Relaxed point defects in OC35Al2Si34 (Pmm2)

Each is one defect in a periodic cell, named by the atoms that it adds and removes. Nearby atoms may have rearranged, and its site needn't be the most stable one. Unless it was free, the lattice is the bulk crystal's, which may come from another functional.

One C vacancy (Al4C69O2Si68, charge +2), loosely relaxed in r2SCAN:
143
Lattice="0 0 8.7316 9.2519 0 0 0 18.5159 0" pbc="T T T"
C 0.004 3.06 0.028
C 0.008 6.17 0
C 0.001 9.256 0.002
C 3.086 9.258 0.002
C 6.17 9.255 0.002
C 3.079 12.341 0.005
C 6.161 12.337 0.005
C 9.246 12.34 0.006
C 3.073 15.429 0.004
C 6.153 15.42 0.001
C 9.239 15.435 0.031
Si 1.564 3.246 0.991
Si 4.648 3.118 1.087
Si 7.701 3.112 1.105
Si 1.553 6.205 1.075
Si 4.64 6.19 1.09
Si 7.715 6.189 1.092
Si 1.544 9.263 1.088
Si 4.628 9.263 1.092
Si 7.71 9.26 1.092
Si 1.538 12.334 1.092
Si 4.62 12.336 1.095
Si 7.701 12.328 1.095
Si 1.54 15.409 1.096
Si 4.616 15.409 1.086
Si 7.684 15.397 1.104
Al 1.527 18.503 1.072
Si 4.62 18.499 1.051
Al 7.646 18.49 1.08
C 4.632 1.562 2.137
C 7.744 1.587 2.191
C 1.555 4.628 2.195
C 4.64 4.64 2.183
C 7.72 4.642 2.182
C 1.548 7.713 2.185
C 4.633 7.717 2.183
C 7.714 7.715 2.183
C 1.54 10.796 2.185
C 4.625 10.797 2.186
C 7.707 10.793 2.186
C 1.533 13.88 2.188
C 4.617 13.881 2.187
C 7.698 13.866 2.188
C 1.506 16.949 2.232
C 7.712 16.913 2.218
C 4.615 16.959 2.15
Si 9.241 1.59 3.227
Si 9.227 16.843 3.212
Si 6.185 1.539 3.288
Si 0 4.642 3.271
Si 6.181 4.647 3.277
Si 3.112 4.655 3.273
Si 0.003 7.722 3.27
Si 3.093 7.726 3.272
Si 6.173 7.725 3.275
Si 3.083 10.799 3.274
Si 6.165 10.798 3.277
Si 9.249 10.797 3.271
Si 3.077 13.873 3.275
Si 6.156 13.871 3.28
Si 9.241 13.865 3.271
Si 3.091 16.953 3.256
Si 6.146 16.952 3.264
Si 3.277 1.548 3.385
O 0.002 0.021 4.236
C 3.107 18.513 4.291
C 6.123 18.511 4.294
C 0.041 3.06 4.364
C 3.091 3.099 4.357
C 6.187 3.091 4.361
C 0.009 6.165 4.365
C 3.094 6.176 4.364
C 6.177 6.174 4.369
C 0.001 9.253 4.366
C 3.086 9.257 4.366
C 6.17 9.256 4.369
C 3.079 12.339 4.368
C 6.161 12.337 4.372
C 9.246 12.34 4.37
C 3.073 15.427 4.363
C 6.151 15.422 4.371
C 9.239 15.434 4.398
Si 4.641 18.512 5.437
Si 1.564 3.101 5.477
Si 4.659 3.098 5.464
Si 7.716 3.087 5.466
Si 1.552 6.194 5.451
Si 4.636 6.189 5.456
Si 7.718 6.189 5.456
Si 1.544 9.263 5.454
Si 4.627 9.264 5.457
Si 7.712 9.261 5.457
Si 1.539 12.329 5.457
Si 4.619 12.336 5.461
Si 7.702 12.327 5.46
Si 1.543 15.4 5.467
Si 4.61 15.413 5.454
Si 7.684 15.397 5.47
Al 1.57 18.512 5.47
Al 7.654 18.503 5.472
C 4.627 1.56 6.519
C 1.556 4.645 6.541
C 4.637 4.633 6.546
C 7.727 4.634 6.542
C 1.547 7.718 6.546
C 4.632 7.717 6.549
C 7.716 7.716 6.549
C 4.602 16.966 6.524
C 1.532 1.601 6.584
C 7.732 1.592 6.585
C 1.54 10.795 6.55
C 4.624 10.798 6.553
C 7.708 10.793 6.552
C 1.535 13.868 6.55
C 4.615 13.883 6.554
C 7.7 13.865 6.553
C 1.512 16.919 6.582
C 7.709 16.912 6.586
Si 3.096 1.549 7.621
Si 6.16 1.543 7.634
Si 0.004 1.624 7.573
Si 6.183 4.64 7.641
Si 0.014 4.663 7.619
Si 3.097 4.667 7.625
Si 0.005 7.729 7.633
Si 3.09 7.732 7.635
Si 6.173 7.724 7.639
Si 3.081 10.8 7.641
Si 6.165 10.797 7.642
Si 9.25 10.797 7.638
Si 3.075 13.874 7.643
Si 6.157 13.871 7.644
Si 9.244 13.862 7.635
Si 9.237 16.829 7.558
Si 3.068 16.964 7.639
Si 6.142 16.957 7.633
O 9.246 0.042 8.631
C 3.097 0.033 8.689
C 3.106 3.09 8.73
C 6.176 3.091 8.731
C 3.095 6.179 8.73
C 6.179 6.174 8.729
C 6.109 18.514 8.656

One C vacancy (Al4C69O2Si68, charge -2), loosely relaxed in r2SCAN:
143
Lattice="0 0 8.7316 9.2519 0 0 0 18.5159 0" pbc="T T T"
C 3.056 0.048 0.034
C 3.02 3.084 0.03
C 0 12.346 0.018
C 3.086 12.337 0.017
C 6.168 12.331 0.019
C 3.09 15.425 0.038
C 6.176 15.411 0.037
C 0.01 15.455 0.056
Si 7.649 3.127 1.039
Si 4.641 0.016 1.062
Al 7.725 0.024 1.092
Si 4.605 3.074 1.076
Si 1.393 3.174 1.094
Si 1.54 6.207 1.063
Si 4.62 6.162 1.07
Si 7.703 6.182 1.067
Si 1.538 9.271 1.088
Si 4.621 9.257 1.089
Si 7.705 9.262 1.089
Si 4.626 12.345 1.109
Si 7.709 12.344 1.11
Si 1.544 12.351 1.109
Si 4.633 15.428 1.111
Si 7.715 15.434 1.138
Si 1.56 15.457 1.147
Al 1.715 0.224 1.567
C 4.72 1.558 2.15
C 7.701 1.67 2.127
C 4.621 4.635 2.163
C 1.54 4.724 2.159
C 7.703 4.667 2.153
C 1.534 7.743 2.167
C 4.62 7.715 2.167
C 7.702 7.725 2.169
C 1.54 10.803 2.188
C 4.624 10.795 2.19
C 7.708 10.796 2.19
C 1.545 13.872 2.205
C 4.628 13.875 2.206
C 7.713 13.866 2.208
C 7.755 16.928 2.246
C 4.642 16.958 2.171
C 1.559 16.907 2.304
Si 0.218 1.782 2.696
Si 3.174 1.425 3.242
Si 6.225 1.552 3.237
Si 0.005 4.64 3.238
Si 3.075 4.614 3.245
Si 6.165 4.625 3.252
Si 3.076 7.712 3.26
Si 6.158 7.714 3.262
Si 9.246 7.72 3.26
Si 3.082 10.801 3.281
Si 6.166 10.804 3.282
Si 9.251 10.8 3.281
Si 0.005 13.874 3.3
Si 3.087 13.884 3.3
Si 6.168 13.892 3.298
Si 0.018 16.892 3.301
Si 3.124 16.952 3.313
Si 6.18 16.986 3.274
C 6.155 0.008 4.304
C 0.07 3.048 4.254
C 3.091 3.059 4.315
C 6.176 3.095 4.344
C 3.074 6.173 4.343
C 6.153 6.182 4.346
C 9.242 6.187 4.345
C 3.08 9.254 4.361
C 6.163 9.258 4.362
C 9.248 9.258 4.363
C 0.001 12.326 4.384
C 3.085 12.331 4.383
C 6.168 12.337 4.383
C 0.004 15.381 4.418
C 3.101 15.396 4.409
C 6.167 15.423 4.391
C 3.18 18.457 4.378
O 0.004 18.186 4.459
Si 1.553 3.06 5.406
Si 4.624 3.066 5.421
Si 7.742 3.056 5.38
Si 1.536 6.17 5.434
Si 4.609 6.165 5.439
Si 7.698 6.179 5.426
Al 1.565 18.473 5.449
Al 7.711 18.468 5.448
Si 1.538 9.256 5.454
Si 4.622 9.258 5.454
Si 7.705 9.258 5.455
Si 1.543 12.337 5.475
Si 4.627 12.347 5.476
Si 7.711 12.337 5.475
Si 1.554 15.413 5.504
Si 4.63 15.429 5.492
Si 7.706 15.406 5.493
Si 4.657 18.503 5.455
C 4.606 1.556 6.531
C 7.715 1.591 6.532
C 1.536 4.633 6.505
C 4.598 4.628 6.521
C 7.705 4.641 6.476
C 1.537 7.718 6.535
C 4.62 7.718 6.535
C 7.701 7.72 6.534
C 1.514 1.586 6.559
C 1.541 10.792 6.556
C 4.624 10.796 6.555
C 7.707 10.792 6.556
C 1.548 13.858 6.579
C 4.633 13.874 6.581
C 7.712 13.856 6.577
C 1.534 16.9 6.631
C 7.71 16.882 6.613
C 4.624 16.955 6.58
Si 9.227 1.61 7.548
Si 3.052 1.537 7.647
Si 6.156 1.538 7.607
Si 3.054 4.614 7.631
Si 6.155 4.623 7.586
Si 9.231 4.64 7.57
Si 3.08 7.716 7.626
Si 6.161 7.714 7.626
Si 9.245 7.72 7.623
Si 3.083 10.804 7.647
Si 6.165 10.8 7.648
Si 9.25 10.807 7.646
Si 9.243 16.927 7.61
Si 0.005 13.9 7.667
Si 3.088 13.895 7.67
Si 6.174 13.885 7.671
Si 3.064 17.002 7.698
Si 6.165 16.962 7.658
O 9.146 0.014 8.486
C 6.119 3.113 8.68
C 9.178 3.125 8.651
C 3.079 6.182 8.707
C 6.163 6.174 8.701
C 9.245 6.182 8.7
C 3.08 9.259 8.727
C 6.163 9.256 8.729
C 9.247 9.264 8.727
C 6.137 18.512 8.664

One C vacancy (Al4C69O2Si68, charge +1, atomic moments summing to 0.5 μB), loosely relaxed in r2SCAN:
143
Lattice="0 0 8.7316 9.2519 0 0 0 18.5159 0" pbc="T T T"
C 0.038 3.046 0.048
C 0.007 9.254 0.002
C 3.091 9.26 0.001
C 6.175 9.255 0
C 3.076 12.343 0.007
C 6.159 12.336 0.005
C 9.244 12.34 0.008
C 3.062 15.434 0.01
C 6.141 15.42 0.003
C 9.232 15.436 0.035
Si 4.607 18.513 1.049
Si 4.666 3.119 1.068
Si 7.717 3.1 1.105
Si 1.637 3.173 1.051
Si 1.565 6.194 1.079
Si 4.649 6.185 1.085
Si 7.727 6.181 1.089
Si 1.549 9.262 1.09
Si 4.634 9.262 1.09
Si 7.715 9.258 1.091
Si 1.536 12.337 1.096
Si 4.618 12.34 1.097
Si 7.698 12.331 1.096
Si 1.53 15.422 1.108
Si 4.606 15.418 1.089
Si 7.676 15.406 1.108
Al 7.636 18.498 1.083
Al 1.496 0.076 1.185
C 4.65 1.572 2.127
C 7.706 1.589 2.192
C 1.574 4.644 2.185
C 4.652 4.641 2.178
C 7.733 4.639 2.178
C 1.556 7.717 2.181
C 4.641 7.718 2.18
C 7.724 7.715 2.179
C 1.541 10.798 2.186
C 4.625 10.799 2.186
C 7.709 10.793 2.185
C 1.527 13.878 2.191
C 4.61 13.883 2.19
C 7.693 13.866 2.19
C 1.495 16.941 2.239
C 7.703 16.913 2.223
C 4.605 16.964 2.151
Si 9.247 1.501 3.171
Si 9.217 16.851 3.233
Si 6.173 1.546 3.276
Si 3.228 1.59 3.301
Si 0.022 4.619 3.259
Si 6.193 4.641 3.272
Si 3.117 4.659 3.269
Si 0.013 7.712 3.268
Si 3.099 7.726 3.271
Si 6.183 7.721 3.272
Si 3.084 10.802 3.276
Si 6.166 10.799 3.276
Si 9.251 10.795 3.273
Si 3.07 13.882 3.28
Si 6.15 13.878 3.283
Si 9.236 13.868 3.277
Si 3.074 16.965 3.253
Si 6.134 16.962 3.266
C 3.077 0.028 4.257
C 6.105 0 4.295
C 0.051 3.019 4.333
O 9.199 18.448 4.296
C 3.099 3.109 4.352
C 6.189 3.091 4.36
C 0.022 6.155 4.358
C 3.106 6.183 4.363
C 6.191 6.175 4.363
C 0.007 9.25 4.365
C 3.09 9.26 4.367
C 6.175 9.257 4.366
C 3.076 12.343 4.371
C 6.159 12.338 4.372
C 9.244 12.336 4.373
C 3.063 15.433 4.369
C 6.142 15.426 4.376
C 9.229 15.422 4.405
Si 4.613 0.013 5.419
Si 7.731 3.072 5.449
Si 1.562 6.184 5.449
Al 1.552 -0.002 5.463
Si 1.565 3.089 5.46
Si 4.658 3.102 5.455
Si 4.65 6.19 5.45
Si 7.734 6.178 5.451
Si 1.548 9.259 5.457
Si 4.633 9.264 5.456
Si 7.716 9.255 5.456
Si 1.536 12.333 5.462
Si 4.617 12.343 5.462
Si 7.7 12.328 5.462
Si 1.533 15.408 5.475
Si 4.597 15.423 5.459
Si 7.675 15.399 5.478
Al 7.639 18.493 5.476
C 4.623 1.564 6.513
C 1.568 4.639 6.535
C 4.654 4.644 6.533
C 7.748 4.625 6.534
C 1.555 7.715 6.546
C 4.64 7.721 6.547
C 7.725 7.712 6.546
C 4.578 16.978 6.524
C 1.532 1.599 6.583
C 7.735 1.586 6.584
C 1.541 10.795 6.552
C 4.625 10.801 6.551
C 7.709 10.791 6.551
C 1.53 13.87 6.556
C 4.609 13.886 6.557
C 7.694 13.862 6.557
C 1.499 16.923 6.59
C 7.694 16.906 6.598
Si 6.16 1.544 7.626
Si 0.007 1.62 7.583
Si 3.095 1.557 7.626
Si 0.035 4.639 7.63
Si 6.199 4.635 7.628
Si 3.115 4.661 7.617
Si 0.013 7.719 7.634
Si 3.098 7.728 7.635
Si 6.182 7.72 7.636
Si 3.084 10.803 7.642
Si 6.167 10.797 7.641
Si 9.251 10.796 7.64
Si 3.069 13.884 7.648
Si 6.151 13.875 7.647
Si 9.238 13.869 7.641
Si 9.226 16.849 7.576
Si 6.125 16.962 7.632
Si 3.046 16.985 7.658
O 9.233 0.041 8.634
C 3.06 0.048 8.717
C 3.139 3.115 8.7
C 6.196 3.096 8.718
C 0.021 6.165 8.73
C 3.105 6.181 8.724
C 6.191 6.173 8.723
C 6.096 18.513 8.652

One C vacancy (Al4C69O2Si68, charge -1, atomic moments summing to 0.4 μB), relaxed in r2SCAN:
143
Lattice="0 0 8.7316 9.2519 0 0 0 18.5159 0" pbc="T T T"
C 3.058 0.039 0.018
C 3.025 3.087 0.033
C 3.084 12.337 0.015
C 6.165 12.332 0.016
C 9.25 12.342 0.016
C 3.084 15.42 0.031
C 6.166 15.412 0.029
C 0.001 15.437 0.052
Si 4.625 0.004 1.064
Al 7.688 0.007 1.099
Si 4.603 3.087 1.079
Si 7.67 3.122 1.051
Si 1.405 3.21 1.096
Si 1.547 6.224 1.067
Si 4.628 6.171 1.074
Si 7.711 6.186 1.073
Si 1.54 9.274 1.089
Si 4.624 9.259 1.089
Si 7.707 9.262 1.09
Si 1.542 12.341 1.105
Si 4.624 12.341 1.107
Si 7.705 12.338 1.106
Si 1.551 15.422 1.136
Si 4.627 15.419 1.107
Si 7.704 15.42 1.133
Al 1.536 0.074 1.313
C 7.754 1.643 2.139
C 4.667 1.554 2.154
C 4.628 4.637 2.169
C 1.551 4.742 2.168
C 7.713 4.661 2.159
C 1.539 7.749 2.173
C 4.624 7.717 2.171
C 7.707 7.725 2.173
C 1.54 10.802 2.189
C 4.624 10.795 2.19
C 7.708 10.795 2.189
C 1.54 13.862 2.204
C 4.623 13.875 2.204
C 7.707 13.862 2.204
C 7.742 16.917 2.243
C 4.63 16.954 2.166
C 1.531 16.891 2.279
Si 0.309 1.828 2.721
Si 6.232 1.543 3.246
Si 0.014 4.659 3.245
Si 3.167 1.489 3.315
Si 3.086 4.641 3.252
Si 6.175 4.632 3.257
Si 3.082 7.721 3.264
Si 6.163 7.718 3.264
Si 9.25 7.727 3.263
Si 3.082 10.8 3.28
Si 6.165 10.801 3.28
Si 9.25 10.797 3.28
Si 3.082 13.878 3.296
Si 6.165 13.884 3.296
Si 9.25 13.863 3.296
Si -0.001 16.873 3.302
Si 3.105 16.949 3.29
Si 6.167 16.973 3.273
C 6.147 0.002 4.301
C 0.088 3.066 4.269
C 3.102 3.09 4.34
C 6.187 3.089 4.344
C 3.15 18.474 4.341
C 3.083 6.182 4.352
C 6.16 6.181 4.35
C 9.248 6.193 4.354
C 3.083 9.258 4.365
C 6.166 9.258 4.363
C 9.25 9.26 4.366
C 3.083 12.332 4.381
C 6.166 12.336 4.38
C 9.25 12.324 4.382
C 3.088 15.405 4.395
C 6.161 15.422 4.39
C 9.248 15.376 4.417
O 9.25 18.193 4.434
Si 1.561 3.084 5.428
Si 4.644 3.08 5.439
Si 7.753 3.059 5.388
Si 1.542 6.183 5.44
Si 4.619 6.173 5.446
Si 7.703 6.185 5.432
Al 1.544 18.478 5.442
Si 4.648 18.506 5.441
Al 7.711 18.467 5.444
Si 1.541 9.26 5.456
Si 4.625 9.26 5.455
Si 7.707 9.259 5.456
Si 1.541 12.333 5.472
Si 4.624 12.344 5.473
Si 7.707 12.332 5.472
Si 1.547 15.404 5.496
Si 4.621 15.425 5.482
Si 7.7 15.401 5.494
C 4.609 1.555 6.529
C 7.724 1.582 6.546
C 1.543 4.645 6.516
C 4.611 4.631 6.533
C 7.712 4.639 6.483
C 1.542 7.723 6.54
C 4.625 7.72 6.54
C 7.705 7.721 6.538
C 1.519 1.59 6.559
C 1.541 10.793 6.556
C 4.625 10.797 6.555
C 7.706 10.792 6.556
C 1.543 13.857 6.573
C 4.626 13.877 6.573
C 7.706 13.855 6.573
C 1.53 16.902 6.622
C 7.71 16.891 6.62
C 4.615 16.96 6.564
Si 3.057 1.547 7.644
Si 6.158 1.539 7.614
Si 9.24 1.639 7.55
Si 3.063 4.627 7.637
Si 6.167 4.626 7.601
Si 9.239 4.657 7.576
Si 3.086 7.722 7.629
Si 6.166 7.717 7.63
Si 9.248 7.726 7.626
Si 3.084 10.803 7.646
Si 6.165 10.799 7.647
Si 9.249 10.804 7.644
Si 9.247 16.886 7.604
Si -0.001 13.883 7.659
Si 3.083 13.886 7.663
Si 6.167 13.88 7.665
Si 3.064 16.984 7.682
Si 6.156 16.96 7.655
O 9.225 0.009 8.582
C 6.128 3.104 8.697
C 9.192 3.134 8.657
C -0.001 6.187 8.707
C 3.086 6.186 8.713
C 6.171 6.174 8.708
C 3.082 9.261 8.729
C 6.165 9.256 8.73
C 9.249 9.264 8.73
C 6.122 18.513 8.666

One Al vacancy (Al3C70O2Si68, charge -3), relaxed in r2SCAN:
143
Lattice="0 0 8.7316 9.2519 0 0 0 18.5159 0" pbc="T T T"
C 6.166 3.094 0.004
C 9.251 3.059 0.023
C 0.003 6.173 0.004
C 3.086 6.181 0.003
C 6.17 6.181 0.007
C 0.002 9.259 0.002
C 3.086 9.259 0.002
C 6.17 9.259 0.003
C 0.003 12.346 0.004
C 3.086 12.337 0.002
C 6.169 12.337 0.007
C 6.167 15.424 0.004
C 9.251 15.46 0.022
Si 4.574 0.001 1.02
Al 7.754 0.001 1.062
Si 1.552 3.024 1.122
Si 4.616 3.07 1.081
Si 7.708 3.078 1.103
Si 1.547 6.166 1.1
Si 4.625 6.163 1.098
Si 7.713 6.167 1.097
Si 1.544 9.259 1.098
Si 4.627 9.259 1.097
Si 7.712 9.259 1.097
Si 1.547 12.352 1.1
Si 4.625 12.356 1.098
Si 7.713 12.351 1.097
Si 4.616 15.448 1.08
Si 7.708 15.441 1.102
Si 1.552 15.494 1.122
C 4.627 1.558 2.153
C 7.73 1.597 2.221
C 4.626 4.636 2.184
C 7.715 4.646 2.184
C 1.547 4.655 2.175
C 1.544 7.724 2.185
C 4.627 7.719 2.186
C 7.713 7.72 2.185
C 1.543 10.794 2.185
C 4.627 10.799 2.186
C 7.713 10.797 2.185
C 1.547 13.863 2.175
C 4.626 13.883 2.184
C 7.715 13.873 2.183
C 7.73 16.921 2.221
C 4.627 16.96 2.154
C 1.533 1.649 2.268
C 1.533 16.868 2.268
Si 3.06 1.526 3.228
Si 6.156 1.537 3.247
Si 0.039 1.632 3.182
Si 0.039 16.886 3.181
Si 3.06 16.991 3.229
Si 6.156 16.981 3.247
Si 0.012 4.613 3.273
Si 3.079 4.611 3.277
Si 6.169 4.62 3.273
Si 0.004 7.71 3.278
Si 3.085 7.71 3.28
Si 6.169 7.711 3.278
Si 0.004 10.808 3.278
Si 3.085 10.808 3.28
Si 6.169 10.807 3.278
Si 0.011 13.905 3.273
Si 3.079 13.906 3.276
Si 6.169 13.898 3.273
C 3.132 0.001 4.295
C 6.129 0.001 4.29
O 9.247 0.002 4.259
C 3.097 3.096 4.377
C 6.169 3.101 4.361
C 9.239 3.083 4.406
C 0.002 6.174 4.372
C 3.086 6.178 4.37
C 6.17 6.178 4.368
C 0.002 9.259 4.37
C 3.085 9.259 4.369
C 6.171 9.259 4.366
C 0.002 12.344 4.372
C 3.085 12.341 4.371
C 6.17 12.339 4.368
C 3.096 15.422 4.377
C 6.169 15.417 4.361
C 9.24 15.435 4.405
Al 1.59 0.002 5.447
Si 4.621 0.001 5.416
Al 7.674 0.002 5.447
Si 4.627 3.082 5.45
Si 4.627 15.436 5.45
Si 1.552 3.079 5.469
Si 7.698 3.091 5.471
Si 1.546 6.165 5.465
Si 4.627 6.162 5.464
Si 7.711 6.167 5.464
Si 1.544 9.259 5.464
Si 4.628 9.259 5.461
Si 7.712 9.259 5.462
Si 1.545 12.353 5.465
Si 4.627 12.355 5.463
Si 7.711 12.351 5.464
Si 1.552 15.439 5.469
Si 7.698 15.427 5.471
C 4.625 1.568 6.512
C 4.625 16.95 6.512
C 1.519 1.595 6.581
C 7.721 1.608 6.575
C 1.544 4.646 6.556
C 4.631 4.642 6.557
C 7.708 4.652 6.56
C 1.544 7.72 6.551
C 4.629 7.72 6.55
C 7.712 7.721 6.551
C 1.544 10.798 6.552
C 4.629 10.798 6.55
C 7.712 10.797 6.551
C 1.544 13.872 6.556
C 4.631 13.876 6.557
C 7.707 13.867 6.559
C 1.519 16.923 6.581
C 7.721 16.91 6.575
Si 6.154 1.525 7.626
Si 0.002 1.562 7.602
Si 0.003 4.605 7.649
Si 6.168 4.62 7.649
Si 0.002 7.709 7.644
Si 3.087 7.71 7.645
Si 6.169 7.711 7.645
Si 0.002 10.81 7.644
Si 3.087 10.808 7.645
Si 6.169 10.807 7.645
Si 0.002 13.913 7.648
Si 6.168 13.898 7.649
Si 0.001 16.957 7.601
Si 6.154 16.993 7.625
Si 3.077 1.49 7.665
Si 3.085 4.611 7.651
Si 3.085 13.907 7.65
Si 3.077 17.028 7.664
O 9.1 0.001 8.446
C 3.151 0.001 8.645
C 6.149 0.001 8.684
C 3.083 3.092 8.731
C 3.083 15.426 8.73

One Al vacancy (Al3C70O2Si68, charge -2, atomic moments summing to 0.5 μB), relaxed in r2SCAN:
143
Lattice="0 0 8.7316 9.2519 0 0 0 18.5159 0" pbc="T T T"
C 3.082 3.103 0.004
C 6.166 3.095 0.004
C 9.249 3.064 0.022
C 0.001 6.172 0.005
C 3.085 6.182 0.006
C 6.168 6.18 0.009
C 0.001 9.259 0.004
C 3.085 9.259 0.005
C 6.168 9.259 0.005
C 0.001 12.346 0.005
C 3.085 12.336 0.006
C 6.168 12.338 0.009
C 3.082 15.415 0.003
C 6.165 15.423 0.004
C 9.249 15.454 0.022
Si 4.632 0.001 1.082
Al 7.751 0.001 1.062
Si 1.548 3.045 1.123
Si 4.622 3.084 1.086
Si 7.707 3.086 1.104
Si 1.544 6.174 1.101
Si 4.624 6.169 1.1
Si 7.712 6.172 1.098
Si 1.542 9.259 1.099
Si 4.626 9.259 1.099
Si 7.712 9.259 1.097
Si 1.544 12.344 1.101
Si 4.624 12.349 1.1
Si 7.711 12.345 1.098
Si 4.622 15.434 1.086
Si 7.707 15.432 1.104
Si 1.548 15.473 1.122
C 1.549 1.636 2.237
C 4.631 1.564 2.161
C 7.733 1.596 2.216
C 4.624 4.636 2.188
C 7.711 4.645 2.186
C 1.544 4.657 2.178
C 1.543 7.725 2.188
C 4.626 7.719 2.19
C 7.712 7.721 2.187
C 1.543 10.793 2.188
C 4.626 10.799 2.189
C 7.712 10.797 2.187
C 1.544 13.861 2.178
C 4.624 13.882 2.188
C 7.711 13.873 2.186
C 1.549 16.882 2.236
C 7.733 16.922 2.215
C 4.631 16.954 2.16
Si 3.06 1.534 3.232
Si 0.048 1.628 3.168
Si 0.048 16.889 3.167
Si 3.06 16.984 3.232
Si 6.166 1.543 3.253
Si 0.009 4.62 3.274
Si 3.076 4.62 3.279
Si 6.168 4.626 3.277
Si 0.002 7.713 3.279
Si 3.083 7.714 3.282
Si 6.169 7.714 3.28
Si 0.002 10.805 3.279
Si 3.083 10.804 3.282
Si 6.169 10.804 3.28
Si 0.009 13.898 3.273
Si 3.076 13.899 3.279
Si 6.168 13.892 3.277
Si 6.166 16.975 3.253
O 0.001 0.002 4.248
C 3.129 0.001 4.29
C 6.129 0.001 4.289
C 3.092 3.095 4.378
C 6.166 3.096 4.366
C 9.244 3.074 4.396
C 0.001 6.174 4.372
C 3.085 6.178 4.373
C 6.168 6.179 4.37
C 0.001 9.259 4.372
C 3.085 9.259 4.373
C 6.169 9.259 4.37
C 0.001 12.344 4.372
C 3.084 12.34 4.373
C 6.168 12.339 4.37
C 3.092 15.424 4.378
C 6.166 15.422 4.366
C 9.244 15.444 4.396
Al 1.584 0.001 5.441
Si 4.619 0.001 5.405
Al 7.675 0.001 5.444
Si 1.547 3.088 5.468
Si 4.622 3.092 5.451
Si 7.7 3.094 5.468
Si 1.543 6.171 5.465
Si 4.627 6.169 5.465
Si 7.71 6.173 5.464
Si 1.542 9.259 5.465
Si 4.628 9.259 5.464
Si 7.71 9.259 5.463
Si 1.543 12.347 5.465
Si 4.626 12.349 5.464
Si 7.71 12.345 5.464
Si 1.547 15.43 5.468
Si 4.622 15.426 5.451
Si 7.7 15.424 5.468
C 4.623 1.558 6.518
C 4.623 16.96 6.518
C 1.512 1.593 6.586
C 7.717 1.606 6.571
C 1.542 4.646 6.556
C 4.629 4.641 6.559
C 7.708 4.65 6.555
C 1.543 7.72 6.554
C 4.627 7.719 6.554
C 7.71 7.721 6.552
C 1.543 10.798 6.554
C 4.627 10.799 6.554
C 7.71 10.797 6.552
C 1.542 13.872 6.556
C 4.629 13.877 6.558
C 7.708 13.868 6.555
C 1.512 16.925 6.586
C 7.717 16.912 6.571
Si 6.157 1.538 7.627
Si 3.07 1.56 7.636
Si 9.24 1.572 7.603
Si 0 4.614 7.647
Si 3.083 4.628 7.649
Si 6.169 4.628 7.648
Si 0 7.712 7.644
Si 3.086 7.714 7.648
Si 6.169 7.714 7.647
Si 0 10.807 7.644
Si 3.086 10.804 7.647
Si 6.169 10.804 7.647
Si 0 13.904 7.647
Si 3.083 13.89 7.649
Si 6.169 13.89 7.648
Si 9.24 16.946 7.603
Si 3.07 16.958 7.636
Si 6.157 16.98 7.627
O 9.104 0.001 8.447
C 3.246 0.001 8.598
C 6.135 0.001 8.673
